Relaxed crystal structures

LiAlSi3O8 (P-4), relaxed in r2SCAN:
{"group": "P-4", "cell": {"a": 4.675, "c": 7.488}, "sites": [["Al", "1a", 0, 0, 0], ["Li", "1c", 0.5, 0.5, 0], ["Si", "2g", 0, 0.5, 0.2543], ["Si", "1d", 0.5, 0.5, 0.5], ["O", "4h", 0.1597, 0.2705, 0.1269], ["O", "4h", 0.2491, 0.64, 0.3783]]}

LiAlSi3O8 (P1), relaxed in r2SCAN:
{"group": "P1", "cell": {"a": 4.966, "b": 5.045, "c": 8.968, "alpha": 74.71, "beta": 73.67, "gamma": 60.54}, "sites": [["Al", "1a", 0, 0, 0], ["Si", "1a", 0.3903, 0.502, 0.5046], ["Si", "1a", 0.6199, 0.6235, 0.1372], ["Si", "1a", 0.0185, 0.1284, 0.6254], ["Li", "1a", 0.2943, 0.2979, 1.1104], ["O", "1a", 0.3222, 0.9314, 0.0772], ["O", "1a", 0.9349, 0.6717, 1.0757], ["O", "1a", 0.6709, 0.3215, 0.0779], ["O", "1a", 0.0711, 0.0646, 0.8002], ["O", "1a", 0.6498, 0.352, 0.6159], ["O", "1a", 0.2387, 0.2809, 0.5063], ["O", "1a", 0.1089, 0.8181, 0.561], ["O", "1a", 0.5599, 0.5678, 0.3267]]}

NaAlSi3O8 (P-4), relaxed in r2SCAN:
{"group": "P-4", "cell": {"a": 4.93, "c": 7.438}, "sites": [["Al", "1a", 0, 0, 0], ["Na", "1c", 0.5, 0.5, 0], ["Si", "2g", 0, 0.5, 0.2566], ["Si", "1d", 0.5, 0.5, 0.5], ["O", "4h", 0.1246, 0.2651, 0.131], ["O", "4h", 0.2513, 0.612, 0.3782]]}

LiAlSi3O8 (C2), relaxed in r2SCAN:
{"group": "C2", "cell": {"a": 6.74, "b": 7.48, "c": 6.974, "beta": 89.78}, "sites": [["Al", "2a", 0, 0, 0], ["Li", "2a", 0, 0.6336, 0], ["Si", "2b", 0, 0.4966, 0.5], ["Si", "4c", 0.2547, 0.2474, 0.7421], ["O", "4c", 0.204, 0.1269, 0.9291], ["O", "4c", 0.0536, 0.8574, 0.1908], ["O", "4c", 0.6871, 0.1188, 0.4376], ["O", "4c", 0.5688, 0.8746, 0.6812]]}

LiAlSi2O6 (C2), relaxed in r2SCAN:
{"group": "C2", "cell": {"a": 9.08, "b": 5.175, "c": 5.42, "beta": 89.36}, "sites": [["Al", "2a", 0, 0.485, 0], ["Li", "2a", 0, 0.9864, 0], ["Si", "4c", 0.2494, 0.7644, 0.6669], ["O", "4c", 0.106, 0.2625, 0.1622], ["O", "4c", 0.1033, 0.707, 0.8296], ["O", "4c", 0.7689, 0.051, 0.4506]]}

NaAlSi3O8 (P1), relaxed in r2SCAN:
{"group": "P1", "cell": {"a": 5.009, "b": 5.087, "c": 8.677, "alpha": 75.51, "beta": 73.56, "gamma": 60.93}, "sites": [["Al", "1a", 0, 0, 0], ["Si", "1a", 0.4818, 0.4828, 0.4864], ["Si", "1a", 0.6291, 0.6235, 0.1154], ["Si", "1a", 0.106, 0.1185, 0.6137], ["Na", "1a", 0.3736, 0.3352, 0.8866], ["O", "1a", 0.3006, 0.9112, 0.093], ["O", "1a", 0.9108, 0.7053, 0.0127], ["O", "1a", 0.6687, 0.3294, 0.0536], ["O", "1a", 0.147, 0.0889, 0.7942], ["O", "1a", 0.7338, 0.3072, 0.6074], ["O", "1a", 0.3055, 0.2851, 0.49], ["O", "1a", 0.223, 0.7891, 0.5624], ["O", "1a", 0.6563, 0.5453, 0.3068]]}

NaAlSi3O8 (P2), relaxed in r2SCAN:
{"group": "P2", "cell": {"a": 5.007, "b": 7.386, "c": 4.924, "beta": 89.61}, "sites": [["Al", "1a", 0, 0, 0], ["Na", "1c", 0.5, 0.2293, 0], ["Si", "1b", 0, 0.263, 0.5], ["Si", "1c", 0.5, 0.7556, 0], ["Si", "1d", 0.5, 0.5109, 0.5], ["O", "2e", 0.1179, 0.1493, 0.2497], ["O", "2e", 0.2668, 0.8782, 0.8805], ["O", "2e", 0.2539, 0.3845, 0.6124], ["O", "2e", 0.6094, 0.622, 0.7568]]}
